Relaxed structures from a DFT study of interstitial Mg in Al7BN8 (Cm)

They can include metastable forms and reference structures, such as a clean host or a free molecule. Learned potentials proposed many of the starting structures, and made any amorphous part.

A periodic cell (Al42B6MgN48, charge +1, atomic moments summing to 0.5 μB), relaxed in r2SCAN:
97
Lattice="9.7657 0 0.0055 4.8829 -9.1373 0.0027 -0.0177 0 -10.5579" pbc="T T T"
Al 5.049 -6.133 -10.534
Al 9.774 -6.121 -10.53
N 12.945 -6.119 -10.512
Al 4.909 -3.101 -10.526
Al 9.945 -3.108 -10.546
N 3.192 -0.067 -10.483
Al 5.07 -0.025 -10.463
Al 7.596 -1.528 -9.836
Al 2.551 -4.624 -9.653
Al 7.404 -4.609 -9.651
N 10.468 -4.625 -9.655
Al 2.44 -1.533 -9.658
N 5.531 -7.662 -9.6
Al 7.411 -7.683 -9.615
N 10.391 -7.61 -9.57
Al 12.277 -7.572 -9.604
N 5.507 -4.592 -9.623
N 10.328 -1.523 -9.641
N 5.612 -1.633 -9.43
B 6.465 -2.31 -8.247
N 8.126 -4.919 -7.987
N 7.83 -1.481 -7.951
Al 9.946 -4.702 -7.892
Al 4.913 -4.606 -7.869
Al 9.833 -1.522 -7.854
N 7.902 -7.879 -7.756
Al 4.957 -7.599 -7.833
Al 9.819 -7.608 -7.803
N 12.821 -7.469 -7.765
N 3.01 -4.705 -7.778
N 2.85 -1.443 -7.785
Al 4.653 -1.351 -7.741
N 5.567 -2.92 -7.137
Al 7.407 -6.239 -6.972
N 5.565 -6.078 -6.979
N 0.775 -0.006 -6.984
B 2.395 -0.021 -6.976
N 10.391 -9.115 -6.935
Al 12.236 -9.069 -6.949
N 10.657 -6.142 -6.949
B 12.251 -6.134 -6.95
Mg 7.792 -3.313 -6.859
Al 2.412 -3.102 -6.943
N 10.266 -3.095 -6.944
N 12.802 -6.122 -5.371
N 2.996 -0.034 -5.382
Al 4.922 -6.106 -5.254
N 3.146 -3.066 -5.254
Al 5.037 -3.029 -5.251
Al 9.778 -9.132 -5.204
N 8.045 -6.12 -5.232
Al 9.932 -6.112 -5.208
Al 0.136 -0.019 -5.219
N 8.023 -0.037 -5.237
Al 9.84 -3.072 -5.093
N 8.007 -3.082 -4.925
N 5.526 -4.588 -4.355
N 10.419 -7.657 -4.302
Al 12.299 -7.661 -4.336
N 5.532 -7.604 -4.341
Al 7.412 -7.622 -4.333
Al 2.57 -4.577 -4.333
N 10.475 -4.602 -4.297
Al 2.544 -1.568 -4.331
N 5.521 -1.506 -4.321
N 10.452 -1.531 -4.302
Al 7.415 -4.671 -4.24
Al 7.413 -1.491 -4.247
Al 5.004 -7.644 -2.564
Al 5.002 -4.576 -2.554
N 12.85 -7.76 -2.508
Al 9.883 -7.638 -2.527
N 7.974 -7.548 -2.502
Al 9.893 -4.632 -2.539
N 3.098 -4.461 -2.488
N 3.091 -1.688 -2.491
Al 4.996 -1.56 -2.537
Al 9.891 -1.519 -2.535
N 7.969 -4.794 -2.447
N 7.968 -1.371 -2.432
B 12.287 -9.135 -1.698
N 5.748 -6.117 -1.728
B 7.4 -6.141 -1.68
N 10.483 -6.134 -1.671
Al 12.319 -6.118 -1.676
B 2.512 -3.071 -1.724
N 5.604 -3.063 -1.673
Al 7.446 -3.1 -1.721
N 10.647 -3.071 -1.729
N 0.73 -0.009 -1.689
Al 2.571 -0.036 -1.676
N 5.751 -0.039 -1.667
N 12.803 -9.082 -0.139
N 7.896 -6.165 -0.136
N 3.039 -3.053 -0.093
Al 4.937 -9.113 0.004
N 8.1 -3.117 -0.01

A periodic cell (Al42B6MgN48), relaxed in r2SCAN:
97
Lattice="9.7657 0 0.0055 4.8829 -9.1373 0.0027 -0.0177 0 -10.5579" pbc="T T T"
Al 9.937 -9.128 -10.482
Al 5.084 -6.105 -10.54
Al 4.852 -3.058 -10.508
N 8.062 -3.062 -10.485
Al 9.939 -3.082 -10.482
N 3.178 -0.013 -10.488
Al 9.735 -0.015 -10.506
N 5.539 -7.659 -9.643
Al 7.37 -7.671 -9.638
Al 12.348 -7.518 -9.571
Al 2.581 -4.693 -9.577
N 5.542 -4.551 -9.644
Al 7.372 -4.542 -9.638
Al 7.388 -1.563 -9.593
Al 2.506 -1.512 -9.595
N 5.495 -1.548 -9.58
N 10.379 -1.524 -9.578
N 10.321 -7.466 -9.516
N 10.322 -4.745 -9.517
B 10.905 -6.106 -8.687
N 13.02 -7.924 -7.917
N 3.256 -4.285 -7.926
N 7.795 -7.763 -7.763
Al 9.627 -7.767 -7.767
Al 5.058 -7.708 -7.849
Al 5.06 -4.503 -7.849
N 7.796 -4.449 -7.762
Al 9.628 -4.444 -7.767
Al 4.94 -1.547 -7.803
Al 9.823 -1.527 -7.801
N 7.918 -1.75 -7.742
N 3.035 -1.325 -7.743
N 10.279 -6.105 -7.191
Mg 12.501 -6.105 -7.075
N 5.455 -6.106 -6.953
Al 2.523 -2.965 -6.953
N 5.545 -0.025 -6.951
Al 7.324 -6.107 -6.931
N 5.741 -3.013 -6.931
B 7.319 -3.03 -6.945
N 10.428 -3.048 -6.949
N 0.857 -0.06 -6.935
Al 7.407 -0.11 -6.95
B 2.435 -0.046 -6.947
Al 9.893 -6.105 -5.277
N 7.897 -3.059 -5.345
N 3.013 -0.015 -5.349
Al 4.91 -6.107 -5.159
N 8.01 -6.106 -5.224
Al 5.015 -3.055 -5.2
N 3.138 -3.042 -5.208
Al 9.786 -3.04 -5.219
Al 0.131 -0.019 -5.203
Al 4.902 -0.033 -5.222
N 8.02 -0.032 -5.205
N 12.835 -6.106 -5.044
N 10.393 -7.641 -4.358
N 10.394 -4.568 -4.358
Al 12.287 -7.679 -4.279
N 5.542 -7.63 -4.303
Al 7.405 -7.61 -4.325
N 5.542 -4.581 -4.304
Al 7.405 -4.602 -4.326
Al 2.522 -4.533 -4.285
Al 2.515 -1.557 -4.307
N 10.401 -1.561 -4.29
N 5.518 -1.511 -4.292
Al 7.398 -1.518 -4.303
Al 9.862 -7.62 -2.576
Al 9.862 -4.59 -2.576
N 12.818 -7.803 -2.457
Al 4.972 -7.658 -2.537
N 7.952 -7.502 -2.483
N 7.952 -4.711 -2.483
Al 4.973 -4.552 -2.538
N 3.054 -4.41 -2.462
N 3.061 -1.651 -2.473
Al 4.974 -1.54 -2.517
Al 9.857 -1.533 -2.515
N 7.945 -1.425 -2.469
N 10.603 -9.124 -1.684
N 5.742 -6.104 -1.749
B 7.341 -6.106 -1.734
N 10.463 -6.105 -1.711
Al 12.319 -6.106 -1.698
B 2.489 -3.073 -1.663
Al 7.412 -3.06 -1.653
N 10.603 -3.084 -1.686
N 5.568 -3.049 -1.655
N 0.685 -0.024 -1.658
Al 2.529 -0.016 -1.656
B 7.372 -0.003 -1.659
N 7.841 -6.107 -0.112
Al 9.666 -6.106 -0.092
N 2.959 -3.07 -0.099
N 7.844 -0.005 -0.095
N 3.262 -6.106 -0.041

A periodic cell (Al42B6MgN48, charge -2), relaxed in r2SCAN:
97
Lattice="9.7657 0 0.0055 4.8829 -9.1373 0.0027 -0.0177 0 -10.5579" pbc="T T T"
N 8.056 -9.127 -10.5
Al 9.946 -9.136 -10.508
N 12.918 -6.157 -10.48
Al 5.027 -6.106 -10.495
Al 9.824 -6.127 -10.512
N 8.018 -3.015 -10.504
Al 14.613 -9.125 -10.441
Al 4.95 -3.037 -10.45
N 3.108 -3.059 -10.344
N 10.409 -4.588 -9.657
N 10.44 -1.538 -9.674
N 5.567 -7.62 -9.604
Al 7.429 -7.64 -9.593
N 10.444 -7.601 -9.592
Al 2.544 -4.638 -9.574
N 5.556 -4.576 -9.604
Al 7.421 -4.54 -9.616
Al 2.551 -1.485 -9.572
N 5.585 -1.517 -9.606
Al 7.488 -1.42 -9.551
Al 12.369 -7.725 -9.525
Al 4.885 -7.696 -7.856
Al 9.857 -4.536 -7.87
Al 9.764 -1.445 -7.914
N 7.989 -7.748 -7.762
Al 9.914 -7.61 -7.813
Al 4.963 -4.632 -7.834
N 7.951 -4.522 -7.778
Al 5.03 -1.511 -7.837
N 3.102 -1.349 -7.754
N 12.77 -7.286 -7.659
N 3.052 -4.674 -7.749
N 7.898 -1.872 -7.689
Al 7.514 -0.003 -7.151
N 10.51 -9.132 -6.975
N 5.556 -6.156 -6.97
Al 7.404 -6.145 -6.955
N 10.583 -6.019 -6.966
N 5.722 -3.105 -7.027
B 7.334 -3.135 -7.01
Al 2.543 -3.007 -7
N 10.449 -2.997 -7.029
N 0.904 -0.031 -6.966
B 2.523 -0.017 -6.962
B 12.259 -6.015 -6.932
N 7.843 -3.104 -5.372
Al 9.666 -3.038 -5.405
N 3.006 -0.014 -5.388
Al 4.873 -6.109 -5.261
N 12.73 -6.032 -5.348
Al 5.086 -3.067 -5.279
N 3.248 -3.041 -5.324
Al 4.913 -0.002 -5.287
N 8.091 -0.01 -5.306
N 8.064 -6.106 -5.214
Al 9.94 -6.058 -5.226
Al 0.194 -0.026 -5.247
Al 12.3 -7.642 -4.399
N 5.55 -4.617 -4.369
Al 7.385 -4.63 -4.354
N 5.56 -1.502 -4.405
Al 7.397 -1.492 -4.446
N 5.53 -7.617 -4.318
Al 7.419 -7.611 -4.331
N 10.404 -7.622 -4.343
Al 2.601 -4.449 -4.283
N 10.336 -4.404 -4.253
N 10.358 -1.684 -4.252
Al 2.607 -1.622 -4.314
B 10.916 -3.04 -3.425
N 3.272 -1.236 -2.656
N 12.825 -7.813 -2.56
Al 9.851 -7.625 -2.563
N 3.272 -4.843 -2.618
Al 5.076 -4.647 -2.572
Al 5.082 -1.448 -2.609
N 7.818 -1.41 -2.583
Al 4.964 -7.619 -2.542
N 7.946 -7.412 -2.479
N 7.824 -4.713 -2.483
Al 9.654 -4.707 -2.501
Al 9.641 -1.372 -2.5
N 10.291 -3.041 -1.928
B 12.228 -9.107 -1.758
Mg 2.741 -3.04 -1.798
N 5.564 -9.125 -1.662
N 10.633 -9.091 -1.717
Al 7.425 -9.049 -1.671
Al 12.328 -6.212 -1.677
N 5.768 -6.141 -1.674
B 7.353 -6.123 -1.674
N 10.461 -6.11 -1.698
N 5.496 -3.04 -1.697
Al 7.365 -3.024 -1.665
N 7.893 -0.011 -0.301
N 7.945 -6.091 -0.089
Al 9.911 -3.047 -0.006

A periodic cell (Al42B6MgN48, charge +2), relaxed in r2SCAN:
97
Lattice="9.7657 0 0.0055 4.8829 -9.1373 0.0027 -0.0177 0 -10.5579" pbc="T T T"
N 8.078 -9.113 -10.478
Al 5.039 -6.105 -10.529
N 12.916 -6.105 -10.5
N 8.079 -3.098 -10.477
Al 9.938 -3.058 -10.504
Al 4.889 -3.029 -10.527
Al 0.007 -0.044 -10.53
Al 5.054 -0.014 -10.507
Al 12.431 -7.669 -9.656
Al 2.665 -4.542 -9.661
N 5.498 -7.663 -9.639
Al 7.339 -7.654 -9.636
Al 7.34 -4.557 -9.636
N 5.499 -4.546 -9.639
Al 7.402 -1.598 -9.585
Al 2.52 -1.476 -9.588
N 5.513 -1.536 -9.575
N 10.398 -1.536 -9.573
N 10.408 -7.395 -9.48
N 10.408 -4.815 -9.479
B 10.532 -6.104 -8.704
N 12.936 -7.836 -7.926
N 3.17 -4.376 -7.931
N 7.796 -7.753 -7.774
Al 5.014 -7.694 -7.842
Al 5.014 -4.517 -7.842
N 7.795 -4.458 -7.773
Al 4.949 -1.555 -7.798
Al 9.831 -1.519 -7.796
Al 9.612 -7.832 -7.734
Al 9.611 -4.378 -7.732
N 7.925 -1.738 -7.745
N 3.042 -1.337 -7.747
N 10.322 -6.104 -7.255
Mg 12.539 -6.106 -6.952
Al 2.525 -2.979 -6.95
N 5.425 -6.105 -6.944
Al 7.296 -6.107 -6.934
N 5.724 -3.029 -6.943
B 7.31 -3.028 -6.94
N 10.437 -3.024 -6.935
Al 7.408 -0.096 -6.947
N 0.841 -0.043 -6.946
B 2.426 -0.049 -6.942
N 5.554 -0.048 -6.938
N 7.894 -3.059 -5.362
N 3.011 -0.017 -5.365
N 8.019 -6.106 -5.245
Al 9.881 -6.105 -5.235
N 3.145 -3.054 -5.212
Al 5.021 -3.059 -5.196
Al 9.784 -3.027 -5.211
Al 0.138 -0.015 -5.199
Al 4.901 -0.047 -5.214
N 8.028 -0.021 -5.209
Al 4.918 -6.107 -5.128
N 12.842 -6.107 -4.986
N 10.399 -7.648 -4.367
N 10.399 -4.562 -4.367
Al 12.296 -7.688 -4.252
N 5.553 -7.631 -4.297
Al 7.409 -7.612 -4.333
N 5.552 -4.58 -4.298
Al 7.408 -4.601 -4.333
Al 2.531 -4.525 -4.258
Al 2.521 -1.56 -4.318
N 10.409 -1.558 -4.293
N 5.526 -1.515 -4.295
Al 7.404 -1.516 -4.314
Al 9.863 -7.628 -2.591
Al 9.863 -4.583 -2.591
Al 4.987 -7.662 -2.535
N 7.955 -7.494 -2.487
N 7.954 -4.719 -2.487
Al 4.988 -4.548 -2.536
N 3.071 -1.652 -2.479
Al 4.985 -1.544 -2.529
Al 9.869 -1.53 -2.526
N 7.955 -1.424 -2.476
N 12.833 -7.808 -2.426
N 3.069 -4.405 -2.432
N 10.615 -9.123 -1.686
N 5.724 -6.105 -1.727
B 7.336 -6.106 -1.738
N 10.475 -6.105 -1.748
Al 12.322 -6.106 -1.688
Al 7.43 -3.066 -1.664
N 10.615 -3.086 -1.686
B 2.506 -3.047 -1.686
N 5.591 -3.043 -1.659
N 0.708 -0.03 -1.662
Al 2.548 -0.01 -1.666
B 7.388 -0.029 -1.682
Al 9.659 -6.106 -0.172
N 7.843 -6.106 -0.101
N 2.989 -3.007 -0.116
N 7.872 -0.069 -0.113

A periodic cell (Al42B6MgN48, charge -4), relaxed in r2SCAN:
97
Lattice="9.7657 0 0.0055 4.8829 -9.1373 0.0027 -0.0177 0 -10.5579" pbc="T T T"
N 8.072 -9.076 -10.476
Al 9.957 -9.132 -10.507
N 12.956 -6.158 -10.475
Al 5.077 -6.105 -10.511
N 8.019 -3.054 -10.48
Al 4.861 -9.109 -10.416
Al 9.744 -6.129 -10.42
Al 4.988 -3.051 -10.439
N 3.144 -3.05 -10.334
N 10.457 -4.563 -9.68
N 10.458 -1.539 -9.678
N 5.622 -7.604 -9.611
N 10.503 -7.63 -9.608
Al 2.57 -4.638 -9.567
N 5.595 -4.585 -9.602
Al 2.571 -1.462 -9.565
N 5.592 -1.516 -9.602
Al 7.495 -1.429 -9.55
Al 12.405 -7.737 -9.518
Al 7.523 -7.493 -9.516
Al 7.499 -4.684 -9.546
Al 4.927 -7.7 -7.872
Al 9.809 -7.542 -7.866
Al 9.768 -4.625 -7.913
Al 9.765 -1.468 -7.913
Al 5.007 -4.619 -7.835
Al 5.008 -1.483 -7.833
N 3.084 -4.691 -7.741
N 7.892 -4.32 -7.659
N 7.884 -1.777 -7.664
N 3.089 -1.413 -7.739
N 7.926 -7.949 -7.645
N 12.808 -7.293 -7.645
Al 12.366 -9.098 -7.127
Al 7.484 -6.141 -7.137
N 10.48 -9.083 -6.989
N 5.597 -6.155 -6.994
Al 2.523 -3.05 -7.001
N 5.695 -3.051 -7.012
B 7.325 -3.05 -6.982
N 10.427 -3.048 -7.05
N 10.629 -6.02 -6.942
B 12.274 -6.022 -6.928
N 0.869 -0.08 -6.944
B 2.507 -0.08 -6.928
Al 9.656 -3.05 -5.419
Al 9.78 -9.127 -5.292
N 12.948 -9.135 -5.278
Al 4.899 -6.112 -5.296
N 8.061 -6.103 -5.284
N 12.758 -6.035 -5.336
N 3.22 -3.05 -5.308
Al 5.058 -3.05 -5.281
N 7.835 -3.048 -5.335
N 2.991 -0.067 -5.339
Al 9.928 -6.06 -5.238
Al 0.167 -0.04 -5.24
Al 7.413 -7.611 -4.393
Al 12.297 -7.625 -4.39
N 5.538 -4.609 -4.392
Al 7.38 -4.623 -4.42
N 5.539 -1.491 -4.391
Al 7.38 -1.477 -4.416
N 5.522 -7.624 -4.339
N 10.405 -7.613 -4.338
Al 2.591 -4.463 -4.277
Al 2.592 -1.638 -4.275
N 10.341 -4.41 -4.248
N 10.34 -1.691 -4.243
B 10.894 -3.047 -3.42
N 12.823 -7.81 -2.559
Al 4.962 -7.622 -2.558
Al 9.845 -7.616 -2.558
N 7.941 -7.43 -2.563
N 3.256 -4.836 -2.607
N 7.817 -4.693 -2.571
Al 5.066 -4.644 -2.593
Al 5.068 -1.454 -2.592
N 7.816 -1.405 -2.565
N 3.257 -1.262 -2.607
Al 9.641 -4.727 -2.487
Al 9.64 -1.371 -2.482
N 10.274 -3.049 -1.921
B 12.233 -9.122 -1.761
B 7.352 -6.117 -1.769
Mg 2.716 -3.049 -1.768
N 5.569 -9.119 -1.659
N 10.631 -9.095 -1.724
Al 7.436 -9.023 -1.653
Al 12.32 -6.214 -1.652
N 5.748 -6.139 -1.73
N 10.453 -6.117 -1.66
Al 7.378 -3.052 -1.656
N 5.508 -3.05 -1.701
N 7.911 -6.074 -0.329
N 7.909 -0.026 -0.317
Al 9.906 -3.05 0.006

A periodic cell (Al42B6MgN48, charge -1, atomic moments summing to 0.4 μB), relaxed in r2SCAN:
97
Lattice="9.7657 0 0.0055 4.8829 -9.1373 0.0027 -0.0177 0 -10.5579" pbc="T T T"
Al 9.924 -9.12 -10.484
Al 5.068 -6.114 -10.539
Al 4.873 -3.058 -10.528
N 8.064 -3.062 -10.525
Al 9.937 -3.082 -10.487
N 3.166 -0.02 -10.482
Al 9.732 -0.021 -10.513
N 5.537 -4.555 -9.653
Al 7.37 -4.543 -9.67
N 5.53 -7.666 -9.635
Al 7.362 -7.681 -9.626
Al 12.343 -7.511 -9.555
Al 2.58 -4.686 -9.575
Al 7.388 -1.561 -9.624
Al 2.507 -1.519 -9.591
N 5.494 -1.543 -9.592
N 10.381 -1.529 -9.573
N 10.313 -7.462 -9.514
N 10.325 -4.742 -9.512
B 10.895 -6.101 -8.686
N 13.014 -7.909 -7.895
Al 5.056 -4.503 -7.858
N 3.249 -4.288 -7.92
N 7.796 -7.765 -7.752
Al 9.627 -7.765 -7.764
Al 5.052 -7.704 -7.84
N 7.794 -4.456 -7.799
Al 9.623 -4.435 -7.759
N 7.918 -1.741 -7.781
Al 4.941 -1.546 -7.813
Al 9.822 -1.533 -7.795
N 3.037 -1.328 -7.74
N 10.271 -6.102 -7.188
Mg 12.489 -6.099 -7.064
N 5.463 -6.1 -6.955
N 5.731 -3.012 -6.954
B 7.319 -3.03 -6.979
N 5.548 -0.027 -6.954
Al 7.331 -6.094 -6.927
Al 2.519 -2.966 -6.941
N 10.423 -3.046 -6.926
N 0.857 -0.058 -6.934
Al 7.411 -0.119 -6.946
B 2.44 -0.042 -6.94
N 7.877 -3.063 -5.459
N 3.024 -0.012 -5.351
Al 9.889 -6.107 -5.272
Al 4.926 -6.1 -5.156
N 8.009 -6.092 -5.214
Al 5.034 -3.055 -5.204
N 3.152 -3.043 -5.205
Al 9.753 -3.042 -5.173
Al 0.133 -0.018 -5.201
Al 4.917 -0.04 -5.218
N 8.022 -0.05 -5.196
N 12.851 -6.11 -5.044
N 10.396 -7.644 -4.357
N 10.415 -4.587 -4.369
Al 12.293 -7.683 -4.273
N 5.544 -7.63 -4.302
Al 7.408 -7.606 -4.319
N 5.562 -4.578 -4.304
Al 2.533 -4.538 -4.279
Al 7.444 -4.55 -4.292
Al 2.527 -1.557 -4.301
Al 7.439 -1.571 -4.271
N 5.538 -1.516 -4.293
N 10.423 -1.545 -4.298
Al 9.852 -7.604 -2.573
Al 9.804 -4.534 -2.599
Al 4.959 -7.676 -2.535
N 7.944 -7.542 -2.478
Al 4.996 -4.561 -2.537
N 3.075 -4.407 -2.459
N 3.077 -1.663 -2.466
Al 9.803 -1.583 -2.538
Al 4.996 -1.534 -2.517
N 12.81 -7.764 -2.45
N 7.912 -4.836 -2.429
N 7.902 -1.295 -2.408
N 10.584 -9.099 -1.676
B 7.329 -6.15 -1.719
N 5.722 -6.136 -1.738
N 10.446 -6.072 -1.724
Al 12.305 -6.082 -1.698
B 2.506 -3.07 -1.66
Al 7.464 -3.06 -1.748
N 10.637 -3.084 -1.665
N 5.598 -3.049 -1.669
N 0.671 -0.056 -1.669
Al 2.517 -0.042 -1.657
B 12.25 -9.108 -1.646
N 12.722 -9.115 -0.068
N 7.835 -6.134 -0.09
Al 9.661 -6.099 -0.101
N 2.983 -3.068 -0.089
N 13.013 -6.1 -0.029

A periodic cell (Al42B6MgN48, charge +1, atomic moments summing to 0.6 μB), relaxed in r2SCAN:
97
Lattice="9.7657 0 0.0055 4.8829 -9.1373 0.0027 -0.0177 0 -10.5579" pbc="T T T"
N 8.069 -9.127 -10.482
Al 9.937 -9.134 -10.49
Al 5.048 -6.105 -10.531
N 12.944 -6.106 -10.531
N 8.069 -3.084 -10.482
Al 9.938 -3.075 -10.49
Al 4.874 -3.038 -10.52
Al 9.758 -0.034 -10.517
N 5.513 -7.661 -9.642
Al 7.35 -7.66 -9.636
Al 12.384 -7.625 -9.627
Al 2.617 -4.587 -9.633
Al 7.35 -4.551 -9.636
N 5.514 -4.548 -9.642
Al 7.397 -1.584 -9.589
Al 2.514 -1.49 -9.592
N 5.506 -1.539 -9.578
N 10.39 -1.533 -9.575
N 10.384 -7.438 -9.501
N 10.384 -4.773 -9.501
B 10.78 -6.105 -8.687
N 12.968 -7.873 -7.922
N 3.202 -4.339 -7.929
N 7.797 -7.758 -7.771
Al 9.623 -7.787 -7.756
Al 5.029 -7.7 -7.846
Al 5.029 -4.511 -7.846
N 7.797 -4.454 -7.769
Al 9.624 -4.423 -7.755
Al 4.944 -1.547 -7.801
Al 9.826 -1.527 -7.798
N 7.92 -1.742 -7.744
N 3.037 -1.333 -7.745
N 10.302 -6.104 -7.209
N 5.438 -6.105 -6.951
Mg 12.504 -6.106 -7.005
Al 2.52 -2.973 -6.951
Al 7.308 -6.107 -6.933
N 5.728 -3.022 -6.94
B 7.313 -3.03 -6.944
N 10.429 -3.041 -6.945
N 0.845 -0.051 -6.943
Al 7.403 -0.102 -6.948
B 2.429 -0.047 -6.947
N 5.546 -0.031 -6.948
N 7.895 -3.061 -5.355
N 3.012 -0.014 -5.358
Al 9.889 -6.105 -5.262
N 8.014 -6.106 -5.235
Al 5.019 -3.057 -5.198
N 3.142 -3.049 -5.211
Al 9.784 -3.035 -5.217
Al 0.136 -0.016 -5.201
Al 4.901 -0.039 -5.22
N 8.025 -0.026 -5.208
Al 4.915 -6.107 -5.145
N 12.841 -6.106 -5.012
N 10.394 -7.645 -4.361
N 10.394 -4.565 -4.361
Al 12.29 -7.684 -4.264
N 5.546 -7.63 -4.299
Al 7.406 -7.61 -4.329
N 5.545 -4.582 -4.3
Al 7.405 -4.603 -4.329
Al 2.525 -4.529 -4.27
Al 2.517 -1.558 -4.315
N 10.403 -1.561 -4.292
N 5.521 -1.512 -4.295
Al 7.4 -1.518 -4.312
Al 9.862 -7.621 -2.582
Al 9.862 -4.589 -2.582
Al 4.981 -7.661 -2.535
N 7.953 -7.496 -2.484
N 7.952 -4.717 -2.484
Al 4.981 -4.549 -2.535
N 3.067 -1.649 -2.479
Al 4.982 -1.542 -2.523
Al 9.866 -1.531 -2.521
N 7.952 -1.427 -2.476
N 12.826 -7.804 -2.439
N 3.062 -4.409 -2.445
N 10.611 -9.123 -1.684
N 5.73 -6.105 -1.732
B 7.339 -6.106 -1.731
N 10.466 -6.105 -1.722
Al 12.317 -6.106 -1.689
B 2.499 -3.057 -1.679
Al 7.422 -3.064 -1.66
N 10.611 -3.086 -1.684
N 5.581 -3.045 -1.657
N 0.699 -0.027 -1.661
Al 2.539 -0.012 -1.662
B 7.382 -0.02 -1.675
N 7.847 -6.106 -0.101
Al 9.671 -6.106 -0.116
N 2.979 -3.029 -0.113
N 7.864 -0.046 -0.11
